Relaxed point defects in Ac2ZnO4 (Pnma)

Each is one defect in a periodic cell, named by the atoms that it adds and removes. Nearby atoms may have rearranged, and its site needn't be the most stable one. Unless it was free, the lattice is the bulk crystal's, which may come from another functional.

O in place of one Zn atom (Ac24O49Zn11, charge -2), loosely relaxed in r2SCAN:
84
Lattice="0 0 11.1567 11.7569 0 0 0 11.9963 0" pbc="T T T"
O 2.3 11.834 0.006
O 3.05 1.059 0.411
O 3.007 5.005 0.353
O 3.006 8.873 0.382
Ac 4.456 10.984 0.95
Ac 4.516 2.995 0.967
Ac 4.533 6.984 1.017
O 6.054 1.01 1.221
O 6.062 4.959 1.212
O 6.06 8.992 1.222
Zn 9.438 3.014 1.339
Zn 9.434 7.015 1.346
Zn 9.418 10.993 1.362
O 11.265 2.99 1.842
O 11.259 7.01 1.855
O 11.229 10.959 1.923
Ac 1.079 0.952 2.012
Ac 1.064 4.99 2.026
Ac 1.085 9.007 2.055
O 2.498 3.023 2.598
O 2.498 6.971 2.647
O 2.516 10.944 2.72
O 8.375 3.003 2.906
O 8.37 6.992 2.909
O 8.36 10.993 2.929
Ac 6.933 0.996 3.496
Ac 6.942 4.984 3.502
Ac 6.934 9.005 3.51
O 5.37 2.999 3.687
O 5.383 6.988 3.694
O 5.406 10.997 3.768
Zn 3.528 3.037 4.179
Zn 3.554 6.995 4.213
O 0.164 0.996 4.323
O 0.185 5.024 4.308
O 0.182 8.983 4.338
Zn 3.579 10.967 4.267
Ac 10.433 2.985 4.528
Ac 10.403 7.007 4.543
Ac 10.425 11.015 4.563
O 8.879 1.016 5.182
O 8.874 5.005 5.176
O 8.87 8.989 5.192
O 2.865 3.131 5.898
O 2.896 7.029 5.94
O 2.855 10.923 5.965
Ac 1.362 5.036 6.58
Ac 1.355 9.009 6.607
Ac 1.392 1.034 6.741
O 11.558 3.105 6.742
O 11.548 7.015 6.785
O 11.573 10.962 6.785
Zn 8.205 1.02 6.909
Zn 8.208 5.043 6.907
Zn 8.223 9.013 6.932
O 6.392 1.028 7.426
O 6.389 5.062 7.432
O 6.398 9.002 7.455
Ac 4.785 2.997 7.605
Ac 4.819 7.034 7.644
Ac 4.77 11.067 7.651
O 3.507 1.053 7.927
O 3.372 5.052 8.223
O 3.376 8.999 8.249
O 9.187 1.022 8.514
O 9.242 5.072 8.485
O 9.266 9.034 8.508
O 0.306 1.089 8.951
Ac 10.7 3.004 9.039
Ac 10.686 7.036 9.081
Ac 10.767 11.098 9.089
O 0.491 5.052 9.286
O 0.501 9.011 9.288
Zn 2.316 5.027 9.787
Zn 2.32 9.059 9.82
O 5.718 3.028 9.913
O 5.715 7.01 9.935
O 5.727 11.009 9.93
Ac 7.235 1.017 10.123
Ac 7.246 5.008 10.1
Ac 7.242 9.03 10.115
O 8.755 3.03 10.776
O 8.759 7.027 10.78
O 8.775 11.031 10.788

O in place of one Zn atom (Ac24O49Zn11, charge +1, atomic moments summing to 0.9 μB), loosely relaxed in r2SCAN:
84
Lattice="0 0 11.1567 11.7569 0 0 0 11.9963 0" pbc="T T T"
O 2.996 4.984 0.38
O 2.99 8.993 0.377
Ac 4.563 3.05 1.016
Ac 4.507 6.995 1.016
Ac 4.564 10.927 1.004
O 5.982 0.993 1.214
O 6.047 4.982 1.229
O 6.047 8.999 1.23
Zn 9.404 2.995 1.366
Zn 9.452 6.981 1.369
Zn 9.405 10.989 1.367
O 11.229 2.992 1.907
O 11.28 6.993 1.89
O 11.227 10.991 1.92
Ac 0.972 0.994 2.08
Ac 1.062 4.987 2.081
Ac 1.065 9 2.081
O 2.51 2.891 2.604
O 2.515 11.106 2.601
O 2.489 6.992 2.652
O 8.341 2.984 2.929
O 8.376 6.99 2.926
O 8.337 10.996 2.927
Ac 6.899 0.993 3.516
Ac 6.933 4.999 3.533
Ac 6.928 8.985 3.533
O 5.338 3.009 3.687
O 5.365 6.989 3.678
O 5.341 10.977 3.683
Zn 3.51 2.906 4.23
Zn 3.547 6.991 4.224
Zn 3.515 11.087 4.23
O 0.166 0.993 4.352
O 0.194 4.977 4.357
O 0.196 9.004 4.357
Ac 10.368 3.001 4.567
Ac 10.408 6.992 4.558
Ac 10.368 10.982 4.561
O 8.83 0.993 5.208
O 8.875 5.005 5.199
O 8.872 8.98 5.2
O 2.919 2.891 6.001
O 2.897 6.993 5.96
O 2.923 11.099 6.002
Ac 1.37 4.985 6.596
Ac 1.371 9.001 6.597
Ac 1.277 0.988 6.667
O 11.565 3.005 6.787
O 11.609 6.993 6.794
O 11.556 10.974 6.778
Zn 8.161 0.996 6.934
Zn 8.236 5.007 6.935
Zn 8.226 8.99 6.934
O 6.393 4.996 7.428
O 6.385 9.022 7.434
O 6.324 0.994 7.479
Ac 4.881 3.071 7.643
Ac 4.821 7.002 7.655
Ac 4.862 10.928 7.68
O 3.408 4.989 8.23
O 3.398 9 8.239
O 9.21 0.999 8.503
O 9.265 5.009 8.51
O 9.259 8.967 8.509
O 3.343 0.996 8.695
O 0.384 0.955 9.122
Ac 10.692 2.988 9.087
Ac 10.728 6.988 9.086
Ac 10.684 10.989 9.073
O 0.525 4.978 9.245
O 0.511 8.999 9.24
O 2.647 1.545 9.79
Zn 2.337 4.973 9.8
Zn 2.316 9.015 9.804
O 5.717 3.021 9.925
O 5.722 6.992 9.938
O 5.736 10.958 9.937
Ac 7.239 0.998 10.146
Ac 7.278 5.008 10.153
Ac 7.278 8.972 10.16
O 8.761 2.988 10.788
O 8.798 6.985 10.792
O 8.767 10.994 10.787
O 2.985 0.942 11.002

O in place of one Zn atom (Ac24O49Zn11, charge -1, atomic moments summing to 0.9 μB), loosely relaxed in r2SCAN:
84
Lattice="0 0 11.1567 11.7569 0 0 0 11.9963 0" pbc="T T T"
O 2.94 1.021 0.223
O 3.02 5.004 0.372
O 3.026 8.93 0.39
Ac 4.563 3.042 0.988
Ac 4.541 6.991 1.012
Ac 4.56 10.934 0.981
O 6.009 1 1.215
O 6.065 4.967 1.221
O 6.074 8.999 1.227
Zn 9.398 3.016 1.352
Zn 9.435 7.014 1.352
Zn 9.399 10.989 1.372
O 11.227 3.022 1.869
O 11.263 7.015 1.862
O 11.214 10.98 1.936
Ac 1.056 5 2.037
Ac 0.977 1.004 2.064
Ac 1.068 9.014 2.058
O 2.496 2.967 2.564
O 2.496 6.99 2.644
O 2.507 11.054 2.591
O 8.356 2.996 2.93
O 8.37 6.996 2.917
O 8.346 11.004 2.943
Ac 6.912 1 3.503
Ac 6.943 4.996 3.52
Ac 6.941 9 3.526
O 5.348 3.015 3.644
O 5.374 6.992 3.684
O 5.358 10.985 3.676
Zn 3.51 3.018 4.166
Zn 3.547 7.003 4.216
Zn 3.523 11.016 4.19
O 0.153 1.011 4.331
O 0.189 5.019 4.319
O 0.196 8.997 4.337
Ac 10.411 7.01 4.549
Ac 10.419 3.003 4.57
Ac 10.42 11.009 4.583
O 8.867 1.014 5.182
O 8.88 5.019 5.185
O 8.88 8.992 5.191
O 2.873 3.111 5.893
O 2.896 7.018 5.945
O 2.865 10.938 5.91
Ac 1.367 5.021 6.589
Ac 1.365 9.011 6.605
Ac 1.413 1.031 6.763
O 11.57 3.07 6.779
O 11.562 7.013 6.79
O 11.585 10.981 6.805
Zn 8.229 1.007 6.921
Zn 8.231 5.044 6.923
Zn 8.233 9 6.931
O 6.411 1.018 7.444
O 6.406 5.05 7.442
O 6.408 8.986 7.449
Ac 4.788 2.987 7.625
Ac 4.819 7.019 7.645
Ac 4.783 11.053 7.642
O 3.51 1.033 7.957
O 3.382 5.035 8.227
O 3.388 9.004 8.234
O 9.223 1.013 8.517
O 9.267 5.05 8.501
O 9.277 9.014 8.505
O 0.36 1.055 9.064
Ac 10.719 2.993 9.072
Ac 10.715 7.028 9.096
Ac 10.748 11.062 9.108
O 0.509 5.036 9.307
O 0.52 9.008 9.316
Zn 2.339 5.016 9.797
Zn 2.352 9.037 9.812
O 5.719 3.026 9.933
O 5.718 7.009 9.935
O 5.727 10.993 9.939
Ac 7.244 1.01 10.108
Ac 7.252 5.012 10.095
Ac 7.262 9.011 10.102
O 8.749 3.02 10.778
O 8.769 7.014 10.782
O 8.764 11.016 10.795
O 2.187 11.95 10.979

O in place of one Ac atom (Ac23O49Zn12, charge +1, atomic moments summing to 1.8 μB), loosely relaxed in r2SCAN:
84
Lattice="0 0 11.1567 11.7569 0 0 0 11.9963 0" pbc="T T T"
O 3.068 0.988 0.261
O 2.973 4.983 0.443
O 2.942 8.976 0.402
Ac 4.542 2.981 0.968
Ac 4.506 6.976 1.005
Ac 4.55 11 0.959
O 6.123 0.99 1.158
O 6.065 4.999 1.217
O 6.051 8.967 1.193
Zn 9.401 10.994 1.342
Zn 9.442 2.962 1.408
Zn 9.406 7.023 1.395
Ac 1.058 0.979 1.666
O 11.229 7.002 1.97
O 11.184 11.008 2.024
O 11.229 2.891 2.071
Ac 1.028 4.959 2.105
Ac 1.064 8.98 2.125
O 2.438 2.875 2.571
O 2.435 11.077 2.565
O 2.451 6.978 2.684
O 8.31 10.917 2.879
O 8.365 2.984 2.968
O 8.338 6.967 2.954
Ac 6.913 0.987 3.459
O 5.337 2.934 3.509
Ac 6.906 4.966 3.505
Ac 6.841 8.943 3.481
O 5.339 11.016 3.507
O 5.327 6.952 3.667
Zn 3.517 3.041 4.091
Zn 3.517 10.967 4.096
Zn 3.522 6.96 4.247
O 0.159 4.989 4.367
O 0.126 9.02 4.412
Ac 10.227 10.867 4.426
Ac 10.376 6.954 4.59
Ac 10.372 3.032 4.665
O 0.389 0.791 4.783
O 8.929 0.901 5.18
O 8.855 4.948 5.227
O 8.826 8.997 5.184
O 3.252 3.568 5.806
O 3.201 10.518 5.827
O 2.88 7.024 5.989
O 0.691 0.613 6.093
Ac 1.376 4.947 6.622
Ac 1.488 8.957 6.573
O 0.088 11.476 6.613
O 11.385 3.219 6.837
O 11.629 7.01 6.798
Zn 8.221 0.973 6.907
Zn 8.183 9.04 6.932
Zn 8.234 4.97 6.984
O 6.404 1.012 7.431
O 6.41 4.977 7.513
O 6.393 8.994 7.512
Ac 4.797 11.006 7.638
Ac 4.786 3.011 7.657
Ac 4.84 6.973 7.676
O 3.399 1.005 8.315
O 3.382 5.015 8.323
O 3.409 8.969 8.29
O 9.34 0.999 8.449
O 9.342 9.139 8.433
O 9.289 5.056 8.554
Ac 10.737 3.036 9.101
Ac 10.718 7.051 9.07
O 0.524 9.127 9.169
Ac 10.721 11.097 9.188
O 0.488 5.05 9.367
Zn 2.214 0.991 9.697
Zn 2.31 9.021 9.821
O 5.752 3.017 9.916
Zn 2.313 5.03 9.868
O 5.734 6.996 9.948
O 5.757 11.007 9.91
Ac 7.265 1.027 10.088
Ac 7.241 8.999 10.115
O 0.387 0.991 10.181
Ac 7.273 5.015 10.155
O 8.845 11.029 10.749
O 8.822 3.004 10.816
O 8.818 7.079 10.792

O in place of one Ac atom (Ac23O49Zn12, charge -1), loosely relaxed in r2SCAN:
84
Lattice="0 0 11.1567 11.7569 0 0 0 11.9963 0" pbc="T T T"
O 3.037 0.971 0.327
O 2.983 4.983 0.449
O 2.951 8.946 0.398
Ac 4.51 2.964 0.983
Ac 4.506 6.971 1.016
Ac 4.522 11.002 0.957
O 6.105 0.989 1.145
O 6.058 5.003 1.232
O 6.057 8.959 1.189
Zn 9.421 10.98 1.285
Zn 9.444 2.968 1.411
Zn 9.403 7.014 1.383
Ac 1.049 0.956 1.782
O 11.225 6.963 1.934
O 11.193 10.939 1.972
O 11.231 2.904 2.051
Ac 1.022 4.936 2.101
Ac 1.053 8.946 2.098
O 2.431 2.889 2.586
O 2.436 11.001 2.56
O 2.458 6.957 2.683
O 8.325 10.917 2.827
O 8.341 6.963 2.948
O 8.378 2.983 2.978
Ac 6.908 0.979 3.435
O 5.356 2.931 3.509
Ac 6.906 4.95 3.517
Ac 6.854 8.963 3.479
O 5.355 11.011 3.462
O 5.333 6.963 3.683
Zn 3.52 3.047 4.114
Zn 3.527 10.874 4.082
Zn 3.52 6.964 4.256
O 0.156 4.966 4.37
O 0.13 8.963 4.368
Ac 10.267 10.869 4.42
O 0.207 0.768 4.571
Ac 10.385 6.934 4.597
Ac 10.41 2.956 4.71
O 8.85 0.883 5.166
O 8.846 4.944 5.233
O 8.812 8.972 5.183
O 3.24 3.567 5.833
O 3.346 10.304 5.796
O 0.749 0.406 5.899
O 2.855 7.017 5.986
Ac 1.453 9.006 6.546
O 11.704 11.314 6.545
Ac 1.379 4.958 6.613
O 11.594 7.028 6.805
Zn 8.184 0.975 6.901
O 11.344 3.297 6.88
Zn 8.178 9.037 6.929
Zn 8.229 4.977 6.987
O 6.371 1.006 7.431
O 6.398 4.995 7.516
O 6.396 8.993 7.541
Ac 4.74 2.999 7.685
Ac 4.801 6.991 7.666
Ac 4.753 11.01 7.677
O 3.361 5.038 8.342
O 3.375 8.965 8.308
O 3.43 0.988 8.366
O 9.293 1.056 8.446
O 9.335 9.138 8.427
O 9.264 5.077 8.569
Ac 10.727 3.052 9.125
Ac 10.712 7.07 9.071
Ac 10.738 11.141 9.071
O 0.489 9.142 9.223
O 0.457 5.073 9.459
Zn 2.196 0.988 9.724
Zn 2.282 9.021 9.83
Zn 2.297 5.042 9.882
O 5.714 7.012 9.946
O 5.777 10.994 9.941
O 5.76 3.036 9.953
Ac 7.247 1.039 10.091
Ac 7.255 9.009 10.105
O 0.344 0.993 10.16
Ac 7.253 5.03 10.161
O 8.862 11.049 10.691
O 8.803 3.027 10.824
O 8.806 7.094 10.787

O in place of one Ac atom (Ac23O49Zn12, charge -3), loosely relaxed in r2SCAN:
84
Lattice="0 0 11.1567 11.7569 0 0 0 11.9963 0" pbc="T T T"
O 3.117 1.027 0.276
O 3.046 5.053 0.413
O 3.055 8.992 0.417
Ac 4.538 2.993 0.984
Ac 4.537 11.047 0.985
Ac 4.56 7.019 1.054
O 6.143 1.023 1.175
O 6.096 5.032 1.241
Zn 9.448 3.086 1.331
O 6.091 9.003 1.255
Zn 9.414 10.958 1.337
O 11.327 3.189 1.443
Zn 9.439 7.016 1.383
O 11.283 10.865 1.571
Ac 0.943 1.035 1.69
O 11.26 7.021 1.909
Ac 1.085 9.014 2.048
Ac 1.074 5.019 2.06
O 2.46 2.966 2.545
O 2.453 11.082 2.546
O 2.54 7.023 2.673
O 8.449 3.056 2.927
O 8.362 7.021 2.94
O 8.436 10.983 2.939
Ac 6.985 1.028 3.453
O 5.393 2.97 3.542
Ac 6.95 5.006 3.528
O 5.393 11.089 3.527
Ac 6.926 9.027 3.551
O 5.385 7.008 3.744
O 11.54 1.057 3.775
Zn 3.525 3.072 4.089
Zn 3.527 10.938 4.079
O 0.181 5.003 4.338
Zn 3.547 7.024 4.274
O 0.216 9.034 4.325
Ac 10.41 7.028 4.587
Ac 10.468 11.082 4.552
Ac 10.451 2.971 4.678
O 8.85 0.992 5.229
O 8.845 5.062 5.221
O 8.812 8.951 5.209
O 3.214 3.525 5.823
O 3.306 10.373 5.793
O 2.867 7.017 5.995
Ac 1.371 4.956 6.617
Ac 1.399 9.043 6.589
O 11.586 7.001 6.803
O 0.16 11.309 6.817
O 11.378 3.261 6.882
O 10.838 10.251 6.896
Zn 8.245 0.973 6.977
Zn 8.248 5.023 6.975
Zn 8.276 9.02 6.984
O 6.402 1.009 7.445
O 6.404 5.024 7.479
O 6.41 9.023 7.488
Ac 4.768 3.003 7.632
Ac 4.814 7.02 7.631
Ac 4.768 11.017 7.642
O 3.469 1.018 8.306
O 3.405 5.043 8.303
O 3.382 8.979 8.311
O 9.32 0.992 8.533
O 9.26 5.034 8.566
O 9.217 8.939 8.619
Ac 10.712 7.011 9.093
Ac 10.761 3.008 9.156
Ac 10.75 11.027 9.218
O 0.526 5.044 9.365
O 0.501 8.996 9.437
Zn 2.256 1.021 9.691
O 5.723 3.04 9.926
Zn 2.348 5.054 9.854
O 5.691 7.014 9.935
Zn 2.336 8.979 9.864
O 5.727 10.997 9.933
O 0.395 1.012 10.065
Ac 7.241 1.026 10.089
Ac 7.243 5.011 10.131
Ac 7.228 9.006 10.137
O 8.719 3.009 10.764
O 8.772 6.994 10.818
O 8.733 11.024 10.766

O in place of one Ac atom (Ac23O49Zn12, charge +2, atomic moments summing to 2.7 μB), loosely relaxed in r2SCAN:
84
Lattice="0 0 11.1567 11.7569 0 0 0 11.9963 0" pbc="T T T"
O 3.055 0.991 0.233
O 2.965 4.984 0.438
O 2.934 8.989 0.403
Ac 4.543 11.001 0.945
Ac 4.54 2.992 0.956
Ac 4.492 6.983 1.001
O 6.11 0.997 1.159
O 6.06 4.998 1.219
O 6.044 8.982 1.197
Zn 9.4 11.004 1.344
Zn 9.445 2.963 1.407
Zn 9.404 7.025 1.395
Ac 1.041 0.982 1.671
O 11.225 7.008 1.968
O 11.184 11.016 2.029
O 11.226 2.902 2.08
Ac 1.028 4.983 2.109
Ac 1.057 8.975 2.131
O 2.44 2.876 2.576
O 2.447 11.083 2.566
O 2.452 6.987 2.684
O 8.306 10.929 2.88
O 8.365 2.986 2.963
O 8.333 6.97 2.952
Ac 6.912 0.988 3.456
O 5.319 2.938 3.522
Ac 6.905 4.975 3.509
Ac 6.85 8.953 3.492
O 5.322 11.028 3.519
O 5.328 6.959 3.658
Zn 3.508 3.023 4.098
Zn 3.511 10.958 4.091
Zn 3.523 6.964 4.245
O 0.157 4.984 4.373
O 0.128 9.024 4.418
Ac 10.228 10.873 4.435
Ac 10.378 6.961 4.586
Ac 10.364 3.027 4.663
O 0.4 0.795 4.79
O 8.917 0.908 5.175
O 8.853 4.949 5.223
O 8.825 8.996 5.188
O 3.214 3.478 5.824
O 3.227 10.467 5.808
O 2.886 7.008 5.989
O 0.713 0.607 6.095
Ac 1.381 4.945 6.625
Ac 1.48 8.943 6.58
O 0.114 11.47 6.615
O 11.371 3.225 6.834
O 11.645 7.008 6.797
Zn 8.225 0.975 6.907
Zn 8.19 9.037 6.938
Zn 8.239 4.975 6.981
O 6.409 1.008 7.448
O 6.414 4.979 7.513
O 6.4 8.998 7.523
Ac 4.819 10.988 7.64
Ac 4.814 3.02 7.652
Ac 4.844 6.979 7.679
O 3.374 0.993 8.311
O 3.39 4.999 8.317
O 3.413 8.974 8.287
O 9.347 9.131 8.44
O 9.341 1.001 8.451
O 9.29 5.064 8.554
Ac 10.733 3.04 9.106
Ac 10.729 7.053 9.076
O 0.528 9.127 9.159
Ac 10.713 11.089 9.18
O 0.499 5.044 9.338
Zn 2.198 0.989 9.689
Zn 2.312 9.028 9.818
O 5.76 3.016 9.906
Zn 2.316 5.026 9.861
O 5.751 11.006 9.901
O 5.736 7.002 9.952
Ac 7.272 1.021 10.09
Ac 7.255 8.999 10.12
O 0.389 0.993 10.183
Ac 7.275 5.032 10.158
O 8.846 11.032 10.749
O 8.823 3.009 10.819
O 8.822 7.079 10.792

O in place of one Ac atom (Ac23O49Zn12, charge -2, atomic moments summing to 0.8 μB), loosely relaxed in r2SCAN:
84
Lattice="0 0 11.1567 11.7569 0 0 0 11.9963 0" pbc="T T T"
O 3.136 1.025 0.26
O 3.029 5.067 0.421
O 3.02 8.984 0.402
Ac 4.524 2.997 0.978
Ac 4.533 11.047 0.982
Ac 4.551 7.01 1.054
O 6.125 1.019 1.19
O 11.358 3.215 1.173
O 6.089 5.035 1.241
Zn 9.475 3.078 1.343
O 6.081 8.997 1.259
Zn 9.372 10.939 1.335
Zn 9.436 7.031 1.392
O 11.26 10.837 1.414
Ac 0.959 1.061 1.634
O 11.248 7.04 1.963
Ac 1.054 5.005 2.053
Ac 1.097 9.016 2.069
O 2.447 2.969 2.548
O 2.438 11.087 2.554
O 2.527 7.027 2.689
O 8.479 3.055 2.934
O 8.411 10.98 2.928
O 8.357 7.04 2.952
Ac 6.963 1.036 3.457
O 5.392 2.981 3.543
Ac 6.954 5.009 3.518
O 5.388 11.087 3.547
Ac 6.904 9.017 3.56
O 11.44 1.083 3.69
O 5.387 6.998 3.759
Zn 3.522 3.076 4.09
Zn 3.521 10.949 4.084
O 0.143 4.965 4.338
Zn 3.555 6.995 4.279
O 0.196 9.082 4.37
Ac 10.417 11.084 4.41
Ac 10.407 7.021 4.584
Ac 10.407 2.968 4.764
O 8.858 0.934 5.246
O 8.839 5.075 5.237
O 8.853 9.023 5.212
O 3.212 3.516 5.828
O 3.252 10.376 5.796
O 2.858 6.997 5.999
Ac 1.362 4.912 6.632
Ac 1.468 8.953 6.586
O 11.596 7.027 6.793
O 11.385 3.212 6.943
O 10.867 10.67 6.928
O 0.168 11.527 6.87
Zn 8.304 0.92 7.017
Zn 8.253 5.017 6.996
Zn 8.273 9.038 6.979
O 6.446 0.975 7.459
O 6.413 4.981 7.495
O 6.424 8.968 7.483
Ac 4.773 2.967 7.638
Ac 4.837 6.965 7.636
Ac 4.797 10.991 7.632
O 3.477 0.957 8.27
O 3.405 5.004 8.301
O 3.409 8.934 8.283
O 9.365 0.935 8.587
O 9.276 5.041 8.582
O 9.272 9.022 8.588
Ac 10.709 7.023 9.084
Ac 10.787 3.001 9.26
O 0.536 5.082 9.33
O 0.538 9.028 9.284
Ac 10.757 11.022 9.467
Zn 2.289 0.976 9.67
Zn 2.352 8.975 9.833
O 5.713 3.035 9.932
Zn 2.35 5.056 9.855
O 5.687 6.995 9.942
O 5.711 10.965 9.93
O 0.43 0.974 10.09
Ac 7.215 1.019 10.091
Ac 7.248 4.993 10.144
Ac 7.218 8.99 10.122
O 8.687 2.989 10.781
O 8.787 7.019 10.817
O 8.669 11 10.781

Zn in place of one O atom (Ac24O47Zn13, charge +2), loosely relaxed in r2SCAN:
84
Lattice="0 0 11.1567 11.7569 0 0 0 11.9963 0" pbc="T T T"
O 3.035 4.986 0.389
O 3.033 9.008 0.388
Ac 4.51 6.999 1.026
Ac 4.588 3.099 1.144
Ac 4.588 10.894 1.143
O 6.089 4.987 1.215
O 6.09 9.007 1.214
O 5.999 0.998 1.289
Zn 9.415 6.998 1.348
Zn 9.394 3.041 1.411
Zn 9.394 10.953 1.411
O 11.259 6.998 1.806
O 11.215 3.009 1.932
O 11.216 10.985 1.93
Ac 1.045 5.004 2.049
Ac 1.046 8.99 2.049
Ac 0.927 0.999 2.14
O 2.501 2.895 2.565
O 2.48 6.996 2.642
O 2.501 11.1 2.563
O 8.391 6.997 2.935
O 8.326 2.989 2.965
O 8.327 11.002 2.964
Ac 6.959 5.023 3.548
Ac 6.957 8.97 3.548
Ac 6.919 0.999 3.607
O 5.344 3.049 3.74
O 5.36 6.997 3.67
O 5.344 10.945 3.739
Zn 3.488 2.966 4.181
Zn 3.532 6.997 4.218
Zn 3.487 11.029 4.179
O 0.194 4.997 4.345
O 0.193 8.997 4.345
O 0.164 0.999 4.366
Ac 10.379 3.015 4.598
Ac 10.425 6.996 4.571
Ac 10.38 10.981 4.598
O 8.897 0.999 5.214
O 8.871 5.022 5.228
O 8.872 8.974 5.228
O 2.861 2.989 5.917
O 2.862 11.007 5.916
O 2.904 6.997 5.962
Ac 1.352 0.999 6.622
Ac 1.366 5.003 6.606
Ac 1.367 8.993 6.605
O 11.574 3.008 6.815
O 11.589 6.999 6.827
O 11.573 10.987 6.816
Zn 8.227 0.999 6.946
Zn 8.243 5.032 6.965
Zn 8.243 8.964 6.966
O 6.359 1 7.264
Ac 4.857 3.03 7.445
Ac 4.856 10.969 7.446
O 6.422 5 7.533
O 6.422 8.998 7.535
Ac 4.811 6.998 7.665
O 3.42 1.003 8.173
O 3.429 4.956 8.214
O 3.429 9.042 8.213
O 9.245 0.999 8.541
O 9.278 5.033 8.545
O 9.279 8.962 8.546
Ac 10.7 3.034 9.087
Ac 10.762 6.997 9.131
Ac 10.702 10.964 9.088
O 0.45 1.004 9.232
O 0.548 4.972 9.291
O 0.547 9.022 9.29
Zn 2.384 4.927 9.8
Zn 2.383 9.067 9.799
Zn 4.406 1.003 9.901
O 5.519 2.68 9.898
O 5.722 6.997 9.945
O 5.515 11.321 9.899
Zn 2.127 1.02 9.978
Ac 7.259 5.027 10.122
Ac 7.259 8.967 10.122
Ac 7.422 1 10.26
O 8.751 3.048 10.821
O 8.71 6.998 10.775
O 8.75 10.946 10.82

Zn in place of one O atom (Ac24O47Zn13, charge +4), loosely relaxed in r2SCAN:
84
Lattice="0 0 11.1567 11.7569 0 0 0 11.9963 0" pbc="T T T"
O 3.007 0.935 0.393
O 2.938 4.978 0.394
O 2.927 9.154 0.48
Ac 4.519 3.02 0.984
Ac 4.47 7.003 0.993
Ac 4.618 11.017 0.962
O 6.095 1.039 1.159
O 6.015 5.022 1.23
O 6.045 8.983 1.173
Zn 9.446 11.038 1.33
Zn 9.407 3.017 1.395
Zn 9.388 6.979 1.398
Ac 1.025 1.057 1.748
O 11.22 7.027 1.946
Ac 0.971 8.96 2
O 11.195 2.926 2.08
Ac 1.038 4.997 2.097
O 11.182 11.113 2.146
O 2.37 2.878 2.645
O 2.39 7.044 2.64
O 8.268 10.967 2.822
O 8.333 3.102 2.951
O 8.354 6.99 2.97
O 2.219 11.296 3.077
Ac 6.93 1.079 3.425
Ac 6.86 8.937 3.448
Ac 6.846 5.04 3.525
O 5.423 11.044 3.493
O 5.31 2.995 3.577
O 5.262 7.024 3.602
Zn 3.512 2.929 4.162
Zn 3.458 7.043 4.21
Zn 3.804 11.165 4.269
O 0.136 5.02 4.374
O 0.299 9.103 4.387
Ac 10.038 10.91 4.505
Ac 10.274 3.149 4.592
Ac 10.399 7.001 4.585
Zn 1.26 10.793 4.669
O 8.913 1.018 5.135
O 8.888 5.032 5.215
O 8.805 8.986 5.185
O 2.92 2.947 5.927
O 2.885 10.958 5.884
O 2.876 7.02 5.979
O 0.068 11.202 6.28
Ac 1.391 4.979 6.593
O 11.613 2.941 6.734
Ac 1.507 1.14 6.831
O 11.602 6.982 6.83
Ac 1.412 8.829 6.813
Zn 8.191 1.024 6.864
Zn 8.171 8.94 6.938
Zn 8.222 5.041 6.956
O 6.401 0.969 7.428
O 6.403 5.019 7.443
O 6.389 8.979 7.519
Ac 4.905 3.024 7.633
Ac 4.847 6.972 7.684
Ac 4.883 10.964 7.697
O 3.396 4.959 8.226
O 3.464 0.985 8.269
O 3.398 9.002 8.32
O 9.305 1.001 8.399
O 9.334 9.001 8.424
O 9.285 5.009 8.513
Ac 10.645 11.009 8.969
Ac 10.679 3.024 9.055
Ac 10.708 6.969 9.141
O 0.516 4.962 9.22
O 0.567 0.971 9.298
O 0.519 9.067 9.283
Zn 2.405 0.945 9.815
Zn 2.333 4.96 9.795
O 5.746 3.005 9.921
Zn 2.337 9.1 9.883
O 5.77 10.998 9.946
O 5.725 7 9.951
Ac 7.285 1.03 10.109
Ac 7.287 8.965 10.148
Ac 7.251 5.009 10.177
O 8.933 11.017 10.716
O 8.834 2.988 10.797
O 8.801 7.001 10.8

Zn in place of one O atom (Ac24O47Zn13, charge -2), loosely relaxed in r2SCAN:
84
Lattice="0 0 11.1567 11.7569 0 0 0 11.9963 0" pbc="T T T"
O 3.058 0.792 0.28
O 3.001 5.081 0.389
O 3.012 9.025 0.363
Ac 4.483 2.993 0.954
Ac 4.498 6.981 0.988
Ac 4.595 10.947 1.147
O 6.048 4.966 1.224
O 6.121 8.988 1.229
O 6.061 0.994 1.254
Zn 9.45 2.979 1.365
Zn 9.443 7.003 1.355
Zn 9.394 11.003 1.355
O 11.276 6.996 1.836
O 11.232 11.002 1.844
O 11.261 2.958 1.923
Ac 1.064 0.962 2.057
Ac 1.083 4.988 2.052
Ac 1.049 8.997 2.055
O 2.511 2.933 2.635
O 2.491 7.025 2.659
O 2.508 10.977 2.677
O 8.372 3.005 2.922
O 8.394 6.954 2.924
O 8.356 10.989 2.941
Ac 6.933 4.977 3.507
Ac 6.964 1.019 3.582
Ac 7 8.95 3.57
O 5.361 3 3.739
O 5.382 6.981 3.704
O 5.385 10.957 3.851
Zn 3.527 2.937 4.236
Zn 3.555 7.009 4.222
Zn 3.52 11.033 4.249
O 0.204 9.013 4.342
O 0.223 0.978 4.372
O 0.221 4.999 4.355
Ac 10.399 2.982 4.593
Ac 10.415 7.009 4.61
Ac 10.334 10.994 4.633
O 8.88 1.081 5.21
O 8.87 4.996 5.203
O 8.903 8.906 5.212
O 2.927 2.895 6
O 2.91 7.016 5.955
O 2.953 11.097 6.009
Ac 1.314 0.992 6.641
Ac 1.404 9.025 6.61
Ac 1.389 5.02 6.672
O 11.61 3.019 6.791
O 11.639 7.037 6.794
O 11.637 11 6.773
Zn 8.18 0.276 6.937
Zn 8.223 5.017 6.938
Zn 8.24 9.722 6.944
Ac 5.107 10.852 7.313
O 6.302 1.05 7.461
O 6.393 4.972 7.47
O 6.451 8.848 7.495
Ac 4.857 3.064 7.665
Ac 4.812 6.972 7.686
O 3.472 9.041 8.172
O 3.404 5.026 8.254
O 9.22 1.107 8.485
O 9.248 5.055 8.519
O 9.274 8.958 8.521
Ac 10.623 11.033 9.005
Ac 10.691 3.037 9.055
Ac 10.735 7.056 9.076
O 0.431 0.99 9.172
O 0.498 5.116 9.163
O 0.575 9.077 9.208
Zn 3.786 0.395 9.564
Zn 1.988 1.965 9.843
Zn 2.266 4.391 9.811
Zn 2.415 9.128 9.75
O 5.742 2.997 9.935
O 5.441 11.153 9.857
O 5.738 6.989 9.959
Ac 7.277 1.036 10.057
Ac 7.264 8.972 10.055
Ac 7.271 5.012 10.161
O 8.777 3.024 10.799
O 8.75 7.041 10.793
O 8.704 11.007 10.783
